Relaxed structures from a DFT study of the (101) twin boundary in MnP-type NiSi

They can include metastable forms and reference structures, such as a clean host or a free molecule. Learned potentials proposed many of the starting structures, and made any amorphous part.

One form of the boundary (32 Ni and 32 Si atoms), relaxed in r2SCAN:
64
Lattice="3.3447 0 0 0 7.5588 0 0 0 30.2382" pbc="T T T"
Si 1.672 3.403 0.187
Si 0 1.477 0.91
Si 0 5.928 1.498
Ni 0 3.68 1.747
Ni 1.672 7.51 1.664
Ni 1.672 5.276 3.081
Ni 0 1.465 3.173
Si 1.672 3.033 3.344
Si 1.672 7.486 3.918
Si 0 5.562 4.622
Si 0 2.485 5.347
Ni 0 0.234 5.472
Ni 1.672 4.062 5.471
Ni 1.672 1.9 6.943
Ni 0 5.536 6.871
Si 1.672 7.183 6.987
Si 1.672 4.069 7.764
Si 0 6.721 8.719
Si 0 2.233 8.751
Ni 1.672 0.657 9.222
Ni 0 4.482 9.309
Ni 1.672 2.878 10.582
Si 1.672 5.116 10.932
Ni 0 6.713 10.863
Si 1.672 0.738 11.509
Si 0 2.641 12.188
Si 0 5.697 12.943
Ni 1.672 4.121 13.045
Ni 0 0.425 13.073
Ni 0 2.649 14.482
Ni 1.672 6.379 14.477
Si 1.672 1.078 14.647
Si 1.672 4.155 15.306
Si 0 6.081 16.029
Si 0 1.631 16.617
Ni 1.672 0.049 16.783
Ni 0 3.879 16.866
Ni 1.672 2.282 18.2
Ni 0 6.094 18.292
Si 1.672 4.525 18.463
Si 1.672 0.073 19.037
Si 0 1.997 19.741
Si 0 5.074 20.466
Ni 1.672 3.496 20.591
Ni 0 7.325 20.591
Ni 0 2.023 21.991
Si 1.672 0.375 22.106
Ni 1.672 5.658 22.062
Si 1.672 3.49 22.883
Si 0 0.837 23.839
Si 0 5.325 23.87
Ni 1.672 6.902 24.342
Ni 0 3.077 24.428
Ni 1.672 4.681 25.701
Ni 0 0.846 25.982
Si 1.672 2.442 26.051
Si 1.672 6.821 26.628
Si 0 4.918 27.307
Si 0 1.862 28.062
Ni 1.672 3.438 28.165
Ni 0 7.134 28.193
Ni 1.672 1.18 29.596
Ni 0 4.91 29.601
Si 1.672 6.481 29.766

One form of the boundary (32 Ni and 32 Si atoms), relaxed in r2SCAN:
64
Lattice="3.3447 0 0 0 7.5588 0 0 0 30.1109" pbc="T T T"
Si 2.508 0.244 0.533
Ni 0.836 1.825 0.675
Ni 2.508 5.546 0.732
Ni 0.836 7.161 2.102
Ni 2.508 3.315 2.154
Si 0.836 4.899 2.311
Si 0.836 1.806 2.939
Si 2.508 7.446 3.672
Si 2.508 4.354 4.275
Ni 0.836 5.926 4.427
Ni 2.508 2.105 4.52
Ni 0.836 3.755 5.882
Ni 2.508 7.467 5.902
Si 0.836 1.527 6.047
Si 0.836 5.927 6.679
Si 2.508 4.126 7.505
Si 0.836 0.387 8.14
Ni 0.836 2.655 8.243
Ni 2.508 6.345 8.219
Ni 2.508 1.009 9.635
Ni 0.836 4.846 9.616
Si 2.508 3.252 9.848
Si 2.508 6.362 10.486
Si 0.836 0.727 11.208
Si 0.836 3.86 11.781
Ni 2.508 2.272 11.963
Ni 0.836 6.095 12.041
Ni 2.508 4.51 13.382
Ni 0.836 0.788 13.462
Si 2.508 6.765 13.609
Si 2.508 2.307 14.23
Si 0.836 4.223 14.943
Si 0.836 7.314 15.588
Ni 2.508 5.733 15.731
Ni 0.836 2.012 15.787
Ni 2.508 0.398 17.158
Ni 0.836 4.244 17.21
Si 2.508 2.66 17.366
Si 2.508 5.752 17.995
Si 0.836 0.112 18.727
Si 0.836 3.205 19.331
Ni 2.508 1.633 19.482
Ni 0.836 5.454 19.575
Ni 2.508 3.804 20.938
Ni 0.836 0.092 20.957
Si 2.508 6.032 21.103
Si 2.508 1.632 21.735
Si 0.836 3.433 22.56
Si 2.508 7.172 23.196
Ni 0.836 1.213 23.275
Ni 2.508 4.904 23.299
Ni 2.508 2.713 24.671
Ni 0.836 6.55 24.691
Si 0.836 4.306 24.903
Si 0.836 1.197 25.541
Si 2.508 6.831 26.264
Si 2.508 3.699 26.837
Ni 0.836 5.287 27.018
Ni 2.508 1.464 27.097
Ni 0.836 3.049 28.437
Ni 2.508 6.771 28.517
Si 0.836 0.794 28.665
Si 0.836 5.252 29.285
Si 2.508 3.335 29.999

One form of the boundary (56 Ni and 56 Si atoms), relaxed in r2SCAN:
112
Lattice="6.6893 0 0 0 7.5588 0 0 0 26.6576" pbc="T T T"
Si 0.833 2.857 0.574
Si 4.184 2.851 0.571
Si 2.505 0.928 1.307
Si 5.857 0.922 1.303
Si 2.508 5.395 1.923
Si 5.854 5.388 1.91
Ni 2.514 3.13 2.147
Ni 5.848 3.127 2.143
Ni 0.836 6.976 2.101
Ni 4.181 6.978 2.059
Ni 4.182 4.731 3.47
Ni 0.835 4.767 3.464
Ni 2.504 0.917 3.575
Ni 5.859 0.916 3.575
Si 0.836 2.48 3.717
Si 4.182 2.479 3.773
Si 4.182 6.938 4.287
Si 0.836 6.973 4.408
Si 2.506 5.035 5.018
Si 5.857 5.037 5.018
Ni 0.835 3.522 5.695
Si 2.514 1.96 5.781
Si 5.848 1.958 5.781
Ni 4.182 3.565 5.825
Ni 2.637 7.201 5.903
Ni 5.726 7.201 5.904
Ni 2.244 4.953 7.258
Ni 6.118 4.954 7.258
Si 0.837 6.875 7.303
Si 4.18 6.21 7.395
Si 4.18 2.43 7.811
Ni 2.244 1.174 7.948
Ni 6.118 1.174 7.948
Si 0.837 3.095 7.903
Ni 2.637 3.422 9.303
Ni 5.726 3.422 9.302
Si 2.514 5.739 9.425
Si 5.848 5.738 9.425
Ni 4.182 7.344 9.381
Ni 0.835 7.302 9.511
Si 2.506 1.256 10.188
Si 5.857 1.257 10.188
Si 0.836 3.193 10.798
Si 4.182 3.159 10.919
Si 4.182 6.259 11.433
Si 0.836 6.26 11.489
Ni 2.504 4.697 11.631
Ni 5.859 4.696 11.631
Ni 0.835 0.987 11.742
Ni 4.182 0.952 11.736
Ni 0.836 3.197 13.105
Ni 4.181 3.198 13.147
Ni 2.514 6.909 13.059
Ni 5.848 6.906 13.063
Si 2.508 1.616 13.283
Si 5.854 1.608 13.296
Si 2.505 4.708 13.899
Si 5.857 4.701 13.903
Si 0.833 6.637 14.632
Si 4.184 6.631 14.636
Si 0.835 2.171 15.239
Si 4.182 2.164 15.252
Ni 2.508 0.581 15.388
Ni 5.854 0.583 15.429
Ni 0.841 4.432 15.472
Ni 4.176 4.429 15.476
Ni 2.507 2.828 16.799
Ni 5.854 2.792 16.793
Ni 0.831 6.643 16.904
Ni 4.186 6.641 16.904
Si 5.853 5.079 17.046
Si 2.508 5.079 17.102
Si 2.508 0.621 17.616
Si 5.853 0.586 17.737
Si 0.832 2.522 18.347
Si 4.184 2.523 18.347
Ni 5.854 4.036 19.024
Si 0.841 5.6 19.11
Si 4.175 5.599 19.11
Ni 0.964 0.358 19.232
Ni 4.053 0.357 19.232
Ni 2.507 3.994 19.154
Si 5.853 0.684 20.631
Ni 0.572 2.605 20.587
Ni 4.445 2.606 20.587
Si 2.509 1.349 20.724
Si 2.509 5.129 21.14
Si 5.853 4.464 21.232
Ni 0.572 6.385 21.277
Ni 4.445 6.385 21.277
Ni 0.964 4.137 22.631
Ni 4.053 4.137 22.632
Ni 2.507 0.214 22.709
Ni 5.854 0.257 22.839
Si 0.841 1.821 22.754
Si 4.175 1.819 22.753
Si 0.832 6.302 23.517
Si 4.184 6.303 23.517
Si 5.853 4.366 24.126
Si 2.508 4.4 24.248
Si 2.508 1.3 24.762
Si 5.853 1.299 24.818
Ni 0.831 2.863 24.96
Ni 4.186 2.862 24.96
Ni 2.507 6.607 25.065
Ni 5.854 6.571 25.071
Ni 4.176 0.65 26.388
Ni 0.841 0.653 26.392
Ni 5.854 4.362 26.434
Ni 2.508 4.361 26.476
Si 4.182 5.943 26.612
Si 0.835 5.951 26.625

One form of the boundary (NiSi), relaxed in r2SCAN:
{"group": "Pnma", "cell": {"a": 7.559, "b": 3.345, "c": 26.753}, "sites": [["Ni", "4c", 0.0949, 0.25, 0.7631], ["Ni", "4c", 0.1201, 0.75, 0.9055], ["Ni", "4c", 0.1285, 0.25, 0.5985], ["Ni", "4c", 0.1638, 0.75, 0.455], ["Ni", "4c", 0.1728, 0.25, 0.0427], ["Ni", "4c", 0.2058, 0.75, 0.1854], ["Ni", "4c", 0.2223, 0.25, 0.3213], ["Si", "4c", 0.0117, 0.75, 0.3181], ["Si", "4c", 0.0368, 0.25, 0.9634], ["Si", "4c", 0.0782, 0.25, 0.3951], ["Si", "4c", 0.0799, 0.25, 0.8472], ["Si", "4c", 0.1279, 0.25, 0.5138], ["Si", "4c", 0.1385, 0.25, 0.2421], ["Si", "4c", 0.1717, 0.25, 0.1275]]}

The boundary's supercell (112 Ni and 112 Si atoms), relaxed in r2SCAN:
224
Lattice="6.6893 7.5588 0 -6.6893 7.5588 0 0 0 26.6576" pbc="T T T"
Si -2.505 2.852 0.569
Si 0.834 2.859 0.574
Si -2.505 10.411 0.569
Si 0.834 10.417 0.574
Si -4.183 8.488 1.307
Si -0.832 8.481 1.303
Si 2.507 8.487 1.307
Si 5.857 8.481 1.303
Si -4.181 5.396 1.922
Si -0.834 5.389 1.909
Si 2.508 5.397 1.922
Si -0.834 12.948 1.909
Ni -0.841 3.127 2.143
Ni 2.514 3.131 2.146
Ni -5.853 6.977 2.1
Ni -2.507 6.978 2.059
Ni 0.837 6.977 2.1
Ni 4.182 6.978 2.058
Ni -0.841 10.686 2.143
Ni 2.515 10.69 2.146
Ni -2.506 4.733 3.47
Ni 4.183 4.733 3.469
Ni 0.836 4.769 3.463
Ni 0.837 12.327 3.463
Ni -4.185 8.478 3.574
Ni -0.83 8.477 3.574
Ni 2.504 8.478 3.574
Ni 5.86 8.477 3.574
Si 0.837 2.482 3.716
Si 0.837 10.04 3.716
Si -2.507 10.04 3.774
Si 4.182 10.04 3.774
Si -2.507 6.94 4.286
Si 4.182 6.939 4.286
Si -5.853 6.974 4.408
Si 0.837 6.974 4.408
Si -4.183 5.037 5.019
Si -0.831 5.038 5.019
Si 2.506 5.036 5.019
Si -0.831 12.597 5.019
Ni 0.835 3.524 5.694
Ni 0.836 11.082 5.694
Si -0.842 1.962 5.781
Ni -2.507 3.568 5.828
Si -4.175 9.522 5.782
Si -0.842 9.521 5.781
Si 2.515 9.522 5.781
Ni -2.507 11.126 5.828
Ni -4.051 7.203 5.903
Ni -0.964 7.204 5.903
Ni 2.639 7.204 5.903
Ni 5.725 7.204 5.903
Ni -0.567 4.956 7.258
Ni 2.241 4.955 7.258
Si -5.852 6.879 7.301
Si 0.838 6.879 7.301
Ni -0.567 12.515 7.258
Ni 2.242 12.514 7.258
Si -2.508 6.203 7.392
Si 4.181 6.203 7.392
Si -2.509 9.983 7.812
Si 4.181 9.983 7.812
Ni -0.568 1.176 7.947
Si 0.837 3.1 7.904
Ni -4.448 8.734 7.947
Ni -0.568 8.735 7.947
Ni 2.241 8.734 7.947
Si 0.837 10.658 7.904
Ni -0.965 3.424 9.302
Ni 2.638 3.423 9.302
Ni -0.965 10.983 9.302
Ni 2.638 10.982 9.302
Si -4.176 5.742 9.424
Si -0.843 5.741 9.425
Si 2.514 5.742 9.424
Ni -2.508 7.346 9.377
Ni 4.181 7.346 9.377
Si -0.843 13.299 9.424
Ni -5.855 7.302 9.511
Ni 0.835 7.302 9.511
Si -0.833 1.258 10.186
Si -4.184 8.815 10.186
Si -0.833 8.817 10.186
Si 2.505 8.815 10.186
Si 0.835 3.194 10.797
Si 0.835 10.752 10.797
Si -2.508 3.159 10.919
Si -2.508 10.718 10.919
Si -2.509 6.26 11.431
Si 4.181 6.26 11.431
Si 0.835 6.26 11.488
Si 0.835 13.819 11.488
Ni -0.831 4.697 11.631
Ni 2.503 4.697 11.631
Ni -0.831 12.255 11.631
Ni 2.502 12.256 11.631
Ni 0.835 0.988 11.742
Ni -2.508 8.511 11.736
Ni 0.835 8.547 11.742
Ni 4.181 8.511 11.736
Ni -2.509 3.197 13.147
Ni 0.835 3.196 13.105
Ni -4.177 6.909 13.059
Ni -0.842 6.905 13.062
Ni 2.513 6.909 13.059
Ni 5.847 6.905 13.062
Ni -2.509 10.756 13.146
Ni 0.835 10.755 13.105
Si -0.836 1.608 13.296
Si -4.183 9.175 13.283
Si -0.836 9.167 13.296
Si 2.507 9.175 13.283
Si -0.834 4.7 13.902
Si 2.505 4.707 13.898
Si -0.834 12.259 13.902
Si 2.505 12.266 13.898
Si -5.857 6.637 14.631
Si -2.507 6.63 14.636
Si 0.832 6.637 14.631
Si 4.183 6.63 14.636
Si 0.834 2.17 15.238
Si 0.834 9.729 15.238
Si -2.508 9.721 15.25
Si 4.181 9.721 15.25
Ni -4.182 8.14 15.387
Ni -0.837 8.141 15.429
Ni 2.507 8.14 15.388
Ni 5.853 8.141 15.429
Ni -2.515 4.428 15.475
Ni 0.841 4.432 15.472
Ni -2.514 11.987 15.475
Ni 0.841 11.99 15.472
Ni -0.837 2.79 16.792
Ni -0.836 10.349 16.792
Ni -4.183 10.385 16.798
Ni 2.506 10.385 16.798
Ni -5.86 6.641 16.903
Ni -2.504 6.64 16.903
Ni 0.83 6.641 16.903
Ni 4.185 6.64 16.903
Si -0.837 5.077 17.045
Si -0.837 12.636 17.045
Si -4.182 5.078 17.103
Si 2.507 5.078 17.103
Si -4.182 8.178 17.614
Si 2.507 8.178 17.615
Si -0.837 8.144 17.737
Si 5.853 8.144 17.737
Si 0.831 2.521 18.347
Si -2.506 10.081 18.348
Si 0.831 10.079 18.347
Si 4.183 10.081 18.348
Ni -0.836 4.035 19.022
Ni -0.835 11.594 19.022
Si -2.515 5.595 19.11
Si 0.842 5.597 19.11
Si 4.175 5.595 19.11
Si 0.842 13.156 19.11
Ni 2.507 3.991 19.157
Ni -5.725 7.914 19.232
Ni -2.639 7.914 19.232
Ni 0.964 7.914 19.232
Ni 4.051 7.914 19.232
Ni 2.507 11.55 19.157
Ni -2.242 2.604 20.587
Ni 0.567 2.603 20.587
Si -0.838 8.238 20.63
Si 5.852 8.239 20.63
Ni -2.241 10.163 20.587
Ni 0.567 10.162 20.587
Si -4.181 8.915 20.721
Si 2.508 8.914 20.721
Si -4.181 5.135 21.141
Si 2.509 5.135 21.141
Si -0.837 4.459 21.233
Si -0.837 12.018 21.233
Ni -2.241 6.383 21.276
Ni 0.568 6.382 21.276
Ni 4.448 6.383 21.276
Ni 0.568 13.941 21.276
Ni -2.638 4.135 22.631
Ni 0.965 4.135 22.631
Ni -2.638 11.694 22.631
Ni 0.965 11.694 22.631
Ni -4.181 7.772 22.706
Ni 2.508 7.771 22.706
Si 0.843 1.818 22.753
Ni -0.835 7.815 22.84
Ni 5.855 7.815 22.84
Si -2.514 9.376 22.752
Si 0.843 9.377 22.753
Si 4.176 9.376 22.752
Si -2.505 6.302 23.515
Si 0.833 6.301 23.515
Si 4.184 6.303 23.515
Si 0.833 13.859 23.515
Si -0.835 4.365 24.126
Si -0.835 11.924 24.126
Si 2.508 4.4 24.248
Si 2.508 11.958 24.248
Si -0.835 1.299 24.817
Si -4.181 8.858 24.76
Si -0.835 8.858 24.817
Si 2.509 8.858 24.76
Ni -2.502 2.861 24.959
Ni 0.831 2.862 24.96
Ni -2.503 10.42 24.96
Ni 0.831 10.421 24.96
Ni -4.181 6.606 25.064
Ni -0.835 6.571 25.07
Ni 2.508 6.606 25.064
Ni -0.835 14.129 25.07
Ni -0.835 4.363 26.434
Ni -5.847 8.212 26.391
Ni -2.513 8.209 26.388
Ni 0.842 8.212 26.391
Ni 4.177 8.209 26.388
Ni -0.835 11.921 26.434
Ni 2.509 4.362 26.475
Ni 2.509 11.92 26.475
Si -2.507 5.943 26.612
Si 4.183 5.943 26.612
Si 0.836 5.951 26.625
Si 0.836 13.509 26.625

The cleaved cell (56 Ni and 56 Si atoms), relaxed in r2SCAN:
112
Lattice="6.6893 0 0 0 7.5588 0 0 0 39.6576" pbc="T T F"
Ni 2.51 3.479 7.195
Ni 5.855 3.481 7.192
Si 2.51 5.719 7.247
Ni 0.842 7.278 7.245
Ni 4.177 7.277 7.245
Si 5.855 5.725 7.253
Si 2.51 1.273 7.792
Si 5.854 1.27 7.784
Si 0.836 3.145 8.579
Si 4.184 3.145 8.579
Si 0.837 6.268 9.237
Si 4.183 6.268 9.237
Ni 2.51 4.716 9.445
Ni 5.854 4.715 9.446
Ni 0.833 0.973 9.487
Ni 4.186 0.973 9.487
Ni 2.51 6.922 10.846
Ni 0.837 3.211 10.876
Ni 4.182 3.211 10.877
Ni 5.854 6.92 10.851
Si 2.51 1.624 11.003
Si 5.854 1.62 11.017
Si 2.51 4.718 11.68
Si 5.854 4.712 11.684
Si 0.835 6.637 12.402
Si 4.185 6.637 12.402
Si 0.837 2.172 12.98
Si 4.183 2.172 12.98
Ni 2.51 0.595 13.14
Ni 5.855 0.593 13.182
Ni 0.844 4.429 13.246
Ni 4.176 4.428 13.246
Ni 2.51 2.823 14.546
Ni 5.855 2.785 14.541
Ni 0.832 6.642 14.67
Ni 4.187 6.643 14.67
Si 5.854 5.078 14.805
Si 2.51 5.075 14.867
Si 2.509 0.62 15.366
Si 5.855 0.586 15.492
Si 0.836 2.521 16.098
Si 4.184 2.521 16.097
Ni 5.854 4.032 16.777
Ni 2.51 3.987 16.923
Si 0.843 5.596 16.858
Si 4.176 5.596 16.859
Ni 0.972 0.357 16.989
Ni 4.048 0.358 16.988
Ni 0.563 2.605 18.34
Ni 4.456 2.606 18.339
Si 5.854 0.681 18.371
Si 2.51 1.383 18.466
Si 2.511 5.164 18.895
Si 5.854 4.461 18.986
Ni 0.562 6.382 19.021
Ni 4.457 6.383 19.023
Ni 2.509 0.218 20.444
Ni 0.971 4.143 20.373
Ni 4.051 4.145 20.378
Si 0.845 1.825 20.506
Si 4.175 1.824 20.502
Ni 5.856 0.264 20.582
Si 0.835 6.309 21.261
Si 4.184 6.312 21.263
Si 5.856 4.374 21.87
Si 2.508 4.409 21.993
Si 2.509 1.305 22.501
Si 5.854 1.309 22.559
Ni 0.833 2.873 22.695
Ni 4.185 2.872 22.699
Ni 2.507 6.614 22.814
Ni 5.857 6.58 22.818
Ni 0.842 0.659 24.132
Ni 4.177 0.66 24.125
Ni 2.504 4.378 24.218
Ni 5.86 4.377 24.177
Si 0.835 5.966 24.377
Si 4.184 5.951 24.354
Si 0.834 2.865 24.962
Si 4.185 2.865 24.963
Si 2.504 0.948 25.696
Si 5.86 0.942 25.692
Si 2.503 5.418 26.327
Si 5.861 5.411 26.315
Ni 4.182 6.999 26.439
Ni 2.511 3.159 26.527
Ni 5.853 3.157 26.522
Ni 0.836 6.994 26.519
Ni 4.183 4.743 27.857
Ni 0.837 4.797 27.892
Ni 2.497 0.916 27.96
Ni 5.868 0.916 27.96
Si 0.837 2.509 28.083
Si 4.183 2.501 28.125
Si 4.183 6.926 28.662
Si 0.837 6.984 28.877
Si 2.529 5.042 29.467
Si 5.837 5.042 29.466
Si 2.519 1.987 30.03
Si 5.848 1.987 30.03
Ni 0.839 3.511 30.122
Ni 4.183 3.547 30.297
Ni 2.759 7.236 30.372
Ni 5.608 7.236 30.371
Ni 2.091 5.071 31.671
Ni 6.275 5.073 31.67
Si 4.183 5.756 31.665
Si 0.839 7.015 31.731
Si 4.183 1.397 31.847
Ni 2.019 1.396 32.107
Ni 6.347 1.394 32.108
Si 0.836 3.296 32.466

The cleaved cell (56 Ni and 56 Si atoms), relaxed in r2SCAN:
112
Lattice="6.6893 0 0 0 7.5588 0 0 0 39.6576" pbc="T T F"
Si 0.825 2.799 6.869
Ni 2.183 1.08 7.012
Ni 6.156 1.083 7.014
Si 4.169 2.012 7.156
Ni 0.825 4.88 7.522
Ni 2.672 3.444 8.283
Ni 5.666 3.445 8.282
Si 2.663 5.789 8.317
Si 5.674 5.787 8.314
Ni 4.17 7.441 8.362
Ni 0.823 7.2 8.476
Si 2.464 1.25 9.184
Si 5.874 1.252 9.185
Si 0.823 3.248 9.73
Si 4.17 3.162 9.908
Si 4.169 6.294 10.412
Si 0.823 6.255 10.482
Ni 2.511 4.722 10.616
Ni 5.827 4.721 10.616
Ni 0.823 0.97 10.724
Ni 4.17 0.981 10.749
Ni 2.502 6.922 12.05
Ni 0.823 3.228 12.066
Ni 4.169 3.202 12.147
Ni 5.834 6.919 12.053
Si 2.482 1.628 12.27
Si 5.855 1.621 12.283
Si 2.497 4.723 12.881
Si 5.839 4.716 12.886
Si 0.82 6.648 13.612
Si 4.171 6.645 13.625
Si 0.822 2.191 14.209
Si 4.169 2.169 14.234
Ni 2.489 0.597 14.373
Ni 5.847 0.597 14.414
Ni 0.829 4.446 14.454
Ni 4.162 4.437 14.46
Ni 2.493 2.838 15.78
Ni 5.842 2.803 15.773
Ni 0.817 6.656 15.887
Ni 4.173 6.657 15.891
Si 5.84 5.091 16.025
Si 2.495 5.09 16.082
Si 2.492 0.632 16.598
Si 5.843 0.598 16.72
Si 0.819 2.533 17.329
Si 4.17 2.535 17.326
Ni 5.841 4.046 18.003
Ni 2.494 4.004 18.135
Si 0.828 5.612 18.083
Si 4.162 5.609 18.085
Ni 0.954 0.369 18.219
Ni 4.037 0.371 18.215
Si 5.839 0.693 19.607
Ni 0.553 2.615 19.57
Ni 4.437 2.614 19.567
Si 2.495 1.375 19.704
Si 2.494 5.155 20.113
Si 5.839 4.476 20.208
Ni 0.554 6.393 20.254
Ni 4.433 6.394 20.253
Ni 0.952 4.156 21.604
Ni 4.035 4.155 21.603
Ni 2.495 0.233 21.688
Si 0.83 1.838 21.738
Si 4.16 1.838 21.737
Ni 5.839 0.274 21.814
Si 0.82 6.322 22.493
Si 4.169 6.322 22.492
Si 5.838 4.388 23.1
Si 2.494 4.416 23.223
Si 2.494 1.322 23.742
Si 5.839 1.318 23.795
Ni 0.813 2.887 23.933
Ni 4.175 2.887 23.933
Ni 2.494 6.625 24.041
Ni 5.839 6.591 24.045
Ni 0.828 0.673 25.363
Ni 4.16 0.673 25.363
Ni 2.494 4.386 25.446
Ni 5.839 4.386 25.405
Si 0.818 5.971 25.59
Si 4.17 5.971 25.591
Si 0.817 2.879 26.209
Si 4.171 2.879 26.208
Si 2.494 0.974 26.94
Si 5.839 0.961 26.932
Si 2.494 5.421 27.54
Si 5.838 5.417 27.533
Ni 0.826 7.014 27.693
Ni 4.162 7.014 27.694
Ni 2.494 3.16 27.778
Ni 5.839 3.152 27.778
Ni 0.82 4.785 29.049
Ni 4.168 4.785 29.049
Ni 2.494 0.991 29.204
Ni 5.839 0.964 29.2
Si 0.827 2.535 29.44
Si 4.161 2.535 29.44
Si 0.845 7.015 29.955
Si 4.143 7.015 29.956
Si 2.494 5.054 30.602
Si 5.839 5.079 30.633
Si 5.839 1.984 31.426
Ni 0.733 3.657 31.419
Ni 4.255 3.656 31.419
Ni 2.493 7.284 31.489
Ni 5.839 7.276 31.451
Si 2.494 2.089 31.57
Si 0.707 5.973 32.451
Si 4.281 5.974 32.451
Ni 2.494 4.779 32.789
